Relaxed structures: amorphous Co74B19C7

A learned potential made each cell by melting and quenching, and DFT then relaxed it at 0 K.

A cell of the glass, with its volume free (B19C7Co73), relaxed in r2SCAN:
99
Lattice="9.7719 0 0 0 9.7719 0 0 0 9.7719" pbc="T T T"
Co 3.313 0.697 0.125
Co 5.273 3.596 0.117
Co 3.315 5.002 0.057
Co 8.468 6.462 0.052
B 0.536 7.261 0.136
B 2.258 6.767 0.435
Co 5.179 8.677 0.402
Co 9.029 8.844 0.579
Co 7.556 4.335 0.727
B 4.137 6.804 0.804
B 7.083 9.563 0.768
Co 9.727 2.809 0.891
Co 0.768 5.33 0.927
Co 1.147 0.606 1.192
Co 2.358 3.014 1.157
Co 6.757 2.042 1.314
Co 2.951 8.414 1.399
Co 6.974 7.504 1.518
Co 5.391 5.423 1.744
Co 4.455 1.911 1.782
B 3.992 4.035 1.988
B 4.434 9.599 2.009
Co 8.663 0.951 2.056
Co 0.751 7.482 2.122
Co 2.758 5.916 2.308
C 7.03 4.814 2.513
C 1.698 9.079 2.504
Co 6.301 0 2.553
Co 8.585 5.904 2.612
Co 4.891 7.53 2.629
Co 8.302 3.353 2.91
Co 0.919 2.3 2.997
Co 8.486 8.469 3.001
Co 5.763 3.484 3.103
Co 2.992 0.564 3.169
C 6.887 1.832 3.236
Co 0.806 4.738 3.387
Co 3.144 3.132 3.606
Co 0.505 9.765 3.691
Co 2.579 7.905 3.849
B 4.718 9.203 3.843
Co 4.113 5.331 4.007
Co 6.492 5.864 4.057
B 8.174 6.998 4.291
Co 8.066 0.748 4.432
B 2.114 5.921 4.447
Co 5.539 1.229 4.525
Co 6.681 8.446 4.553
Co 0.415 7.217 4.732
B 1.609 3.516 4.794
B 3.744 1.853 5.033
Co 9.529 2.867 4.96
Co 8.693 5.177 5.03
Co 4.674 7.457 4.97
Co 1.81 1.494 5.14
Co 7.214 3.064 5.064
B 1.712 9.261 5.2
Co 5.04 3.642 5.447
Co 3.638 9.534 5.546
B 5.171 5.646 5.751
Co 1.062 4.969 6.042
C 6.435 1.67 6.139
Co 9.737 9.51 6.12
Co 2.944 3.397 6.283
Co 3.193 6.057 6.263
Co 8.106 7.456 6.281
B 8.577 3.732 6.607
Co 6.908 5.14 6.559
Co 6.516 9.603 6.613
Co 8.293 1.588 6.729
B 0.369 6.803 6.674
C 3.88 7.897 6.656
Co 1.967 8.143 6.783
Co 4.61 1.574 6.86
Co 0.75 2.523 7.049
Co 5.632 7.165 7.129
Co 2.345 0.822 7.437
Co 6.427 3.008 7.536
B 8.316 9.501 7.576
Co 4.771 4.789 7.707
Co 9.039 5.413 7.691
B 2.737 4.739 7.786
B 7.422 6.526 8.017
Co 4.337 9.293 7.961
Co 9.491 7.958 8.139
Co 1.525 6.252 8.352
Co 0.188 0.71 8.545
Co 8.62 3.2 8.54
Co 3.441 2.799 8.574
Co 3.714 7.14 8.595
Co 7.072 8.391 8.718
Co 1.217 3.908 8.819
Co 5.47 1.211 9.121
Co 1.752 8.757 9.108
Co 7.805 0.992 9.165
B 1.656 1.927 9.265
C 6.995 2.771 9.349
Co 5.853 6.218 9.361
C 9.227 4.668 9.513

A cell of the glass, with its volume free (B19C7Co75), relaxed in r2SCAN:
101
Lattice="9.8452 0 0 0 9.8452 0 0 0 9.8452" pbc="T T T"
Co 4.522 1.44 0.125
C 5.903 2.966 0.128
Co 0.392 0.722 0.203
Co 6.078 5.241 0.308
B 0.242 6.322 0.276
Co 9.572 2.955 0.354
B 3.079 7.663 0.393
Co 0.953 8.18 0.429
Co 6.976 8.944 0.584
Co 4.252 3.685 0.974
Co 7.521 3.505 1.145
B 6.425 7.058 1.104
Co 8.618 7.262 1.145
Co 4.589 9.101 1.051
B 9.12 9.191 1.253
C 3.157 5.099 1.409
Co 2.516 1.209 1.599
C 0.794 1.963 1.563
Co 1.806 6.306 1.64
Co 1.802 3.625 1.743
Co 4.388 6.651 1.743
Co 9.564 5.045 1.869
B 6.167 0.213 2.031
Co 8.051 1.054 1.961
Co 5.793 2.13 1.991
Co 2.616 8.625 2.137
B 3.823 2.469 2.452
Co 0.409 0.435 2.709
Co 5.816 4.533 2.701
Co 6.038 8.202 2.722
B 7.947 4.405 2.852
Co 7.464 6.278 2.95
Co 9.625 2.787 2.961
B 9.455 6.665 3.06
Co 4.27 0.413 3.155
Co 3.507 4.585 3.177
B 4.192 8.008 3.219
Co 8.323 8.747 3.164
B 2.286 0.225 3.505
Co 0.867 8.136 3.518
Co 7.353 2.825 3.712
B 1.207 3.939 3.83
Co 2.47 2.25 3.946
Co 6.485 0.65 4.054
Co 1.331 5.939 4.074
Co 4.91 2.731 4.197
Co 5.109 6.379 4.183
Co 9.123 4.708 4.421
B 6.93 7.533 4.402
Co 8.789 1.205 4.727
Co 2.974 8.506 4.705
B 9.507 9.118 4.736
Co 5.266 8.657 5
Co 1.232 0.518 5.137
Co 6.769 4.779 5.097
Co 8.881 7.018 5.106
Co 2.688 4.317 5.246
Co 0.555 2.848 5.507
Co 4.199 0.871 5.581
Co 7.636 9.029 5.587
Co 6.66 2.399 5.878
B 8.416 3.431 5.924
C 5.11 5.589 5.929
Co 1.273 7.557 5.952
B 6.153 0.327 6.173
Co 4.82 3.786 6.29
Co 3.669 6.724 6.323
Co 6.401 7.015 6.349
Co 0.612 5.13 6.472
Co 2.75 2.328 6.653
Co 9.643 9.134 6.766
Co 8.169 5.409 6.983
Co 2.396 9.593 6.958
B 8.246 7.629 7.137
Co 8.08 1.155 7.224
C 1.934 6.271 7.155
Co 4.506 8.862 7.242
C 1.276 3.366 7.31
Co 2.722 4.61 7.587
Co 0.768 1.272 7.699
Co 5.536 1.329 7.74
Co 9.323 3.314 7.763
Co 5.378 5.484 7.894
Co 6.793 9.028 7.867
B 3.563 1.126 8.064
Co 0.092 6.924 8.155
Co 6.86 3.543 8.252
Co 2.546 7.57 8.316
B 1.037 9.011 8.431
Co 4.48 3.322 8.516
C 9.055 1.71 8.818
Co 7.328 6.92 8.855
Co 8.858 8.997 8.984
Co 2.322 2.493 9.211
Co 5.033 7.558 9.226
B 5.429 9.688 9.155
Co 1.121 4.734 9.358
Co 8.554 5.057 9.37
Co 2.717 9.715 9.443
Co 7.217 1.416 9.544
Co 3.551 5.629 9.508

A cell of the glass, with its volume free (B19C7Co73), relaxed in r2SCAN:
99
Lattice="9.751 0 0 0 9.751 0 0 0 9.751" pbc="T T T"
B 6.017 3.453 0.027
Co 2.45 1.432 0.088
Co 7.33 1.752 0.162
Co 1.403 8.85 0.27
Co 7.65 4.706 0.44
Co 2.667 4.952 0.521
B 2.738 7.255 0.469
Co 3.995 9.426 0.45
Co 0.285 4.696 0.586
Co 4.994 1.861 0.85
B 3.45 3.091 0.99
Co 5.007 4.947 1.004
Co 4.688 7.464 1.177
B 8.475 0.751 1.469
Co 9.082 2.711 1.53
Co 9.067 8.663 1.514
Co 6.51 9.64 1.562
Co 7.252 7.266 1.746
B 8.799 5.959 1.791
Co 1.08 6.697 1.754
Co 0.894 0.816 1.885
Co 1.78 3.07 1.978
Co 6.542 3.252 2.045
C 1.598 4.904 2.097
Co 3.285 1.131 2.318
Co 2.699 8.372 2.272
C 5.546 4.816 2.775
B 5.525 1.547 2.892
Co 4.253 3.37 2.923
Co 3.214 5.691 2.855
Co 9.733 4.613 3.042
C 8.14 3.368 3.106
Co 7.762 1.418 3.212
Co 7.378 5.194 3.249
Co 5.517 6.925 3.163
Co 4.802 9.309 3.262
Co 9.108 7.135 3.474
C 1.198 7.844 3.454
B 1.799 1.741 3.561
Co 7.386 8.817 3.74
Co 0.1 9.525 3.764
Co 2.436 9.563 4.193
Co 6.309 3.084 4.425
Co 2.063 3.609 4.367
Co 3.622 7.388 4.535
Co 5.073 5.183 4.568
Co 3.896 1.616 4.664
Co 1.366 6.403 4.682
Co 8.936 3.109 4.794
C 0.546 4.55 4.819
B 5.619 8.218 4.771
Co 6.075 0.801 4.993
Co 7.141 6.791 5.007
B 3.999 3.578 5.127
B 3.118 5.374 5.067
Co 8.422 0.715 5.428
Co 1.06 1.446 5.41
Co 9.003 5.55 5.636
Co 9.104 8.152 5.678
Co 4.278 9.131 6.013
B 7.349 2.48 6.119
Co 1.581 8.669 6.083
B 2.823 0.67 6.236
Co 6.659 4.789 6.197
Co 6.846 8.761 6.337
B 8.425 3.881 6.533
Co 5.217 6.868 6.51
Co 5.317 2.673 6.613
Co 1.474 4.706 6.583
Co 2.89 2.68 6.692
Co 2.786 6.78 6.705
Co 4.086 4.775 6.793
C 1.081 2.716 6.882
B 0.435 6.688 6.876
Co 9.175 2.099 7.26
Co 7.961 7.021 7.42
B 8.67 9.714 7.358
Co 6.856 0.976 7.513
Co 1.47 0.79 7.78
Co 4.1 0.963 7.972
Co 7.302 3.305 8.084
Co 9.193 4.903 8.078
Co 0.186 8.401 8.075
B 2.707 4.848 8.235
Co 2.865 8.582 8.19
Co 5.33 8.593 8.216
Co 5.8 5.025 8.368
B 5.662 2.155 8.633
C 7.569 5.679 8.615
Co 1.334 3.253 8.713
Co 1.429 6.414 8.738
Co 4.01 3.363 8.83
Co 3.972 6.454 8.776
Co 7.664 9.015 9.104
B 5.817 0.453 9.339
B 8.974 3.063 9.254
Co 9.539 0.89 9.441
Co 6.355 6.962 9.426
Co 8.907 6.843 9.691

A cell of the glass, with its volume free (B19C7Co75), relaxed in r2SCAN:
101
Lattice="9.8232 0 0 0 9.8232 0 0 0 9.8232" pbc="T T T"
Co 2.118 1.032 0.15
B 6.346 9.487 0.2
Co 6.286 5.643 0.309
Co 2.715 7.059 0.321
Co 9.612 1.699 0.36
Co 9.062 4.421 0.38
Co 3.498 4.827 0.571
C 4.607 6.526 0.605
Co 3.964 2.453 0.675
Co 1.45 3.293 0.829
Co 0.232 9.043 0.835
C 8.128 5.983 0.904
Co 7.31 7.732 1.106
B 1.567 5.291 1.23
Co 0.069 6.644 1.2
Co 7.982 0.334 1.412
Co 4.966 8.293 1.516
Co 7.73 2.852 1.648
Co 5.609 3.761 1.64
B 3.697 0.766 1.692
Co 5.744 1.068 1.801
Co 2.499 8.989 1.822
B 9.537 2.295 2.431
Co 4.771 6.03 2.447
Co 2.045 1.737 2.512
Co 7.59 5.403 2.604
B 0.778 8.066 2.587
Co 0.185 4.498 2.653
Co 2.177 6.466 2.674
Co 2.757 4.16 2.757
C 3.598 7.707 2.806
Co 8.646 8.159 2.838
Co 0.215 0.363 2.957
B 6.568 7.168 3.105
Co 4.342 2.43 3.198
Co 6.564 9.299 3.266
C 5.053 4.366 3.382
B 8.445 3.408 3.484
Co 4.074 0.121 3.578
Co 7.936 1.446 3.711
Co 0.151 6.626 4.021
Co 6.502 3.34 4.129
Co 4.939 7.828 4.103
Co 2.166 8.304 4.095
C 8.324 9.518 4.128
B 5.834 1.364 4.164
Co 0.447 2.701 4.279
B 2.593 2.655 4.292
Co 5.986 5.697 4.585
Co 1.913 0.74 4.828
Co 1.545 4.843 4.792
Co 8.618 4.858 4.906
Co 3.999 4.024 4.97
Co 3.428 6.326 4.983
Co 7.522 7.777 4.956
Co 0.051 8.843 4.954
Co 4.106 1.613 5.593
C 8.979 6.664 5.641
Co 5.692 9.618 5.568
Co 3.445 8.97 5.792
Co 8.345 2.701 5.889
B 6.939 4.253 5.88
Co 7.926 0.249 6.006
B 0.218 3.789 6.076
Co 2.029 2.899 6.244
Co 1.609 7.155 6.178
Co 0.296 1.276 6.429
Co 5.136 7.377 6.496
B 1.402 9.173 6.497
Co 6.182 2.271 6.57
Co 7.347 6.214 6.742
Co 5.274 4.894 6.773
Co 2.775 5.039 6.945
B 7.019 8.347 6.925
B 3.977 3.293 6.96
Co 0.052 5.608 6.988
Co 9.059 8.053 6.983
Co 2.589 0.852 7.411
B 4.415 9.679 7.373
Co 6.274 0.129 7.94
Co 8.304 1.454 8.004
Co 0.001 3.365 8.028
Co 7.371 4.017 7.981
Co 2.891 8.36 7.982
B 2.361 6.506 8.129
Co 4.545 1.775 8.163
C 6.274 5.647 8.261
B 1.06 1.816 8.39
Co 0.603 9.709 8.356
Co 2.605 3.179 8.589
Co 4.354 6.243 8.562
Co 6.248 7.666 8.692
Co 0.662 7.436 8.771
Co 5.066 3.862 8.911
Co 8.396 6.417 8.908
Co 8.242 9.043 9.039
Co 1.253 5.151 9.09
B 8.168 2.876 9.42
Co 6.439 1.885 9.551
Co 4.255 9.738 9.585
B 2.036 8.901 9.659
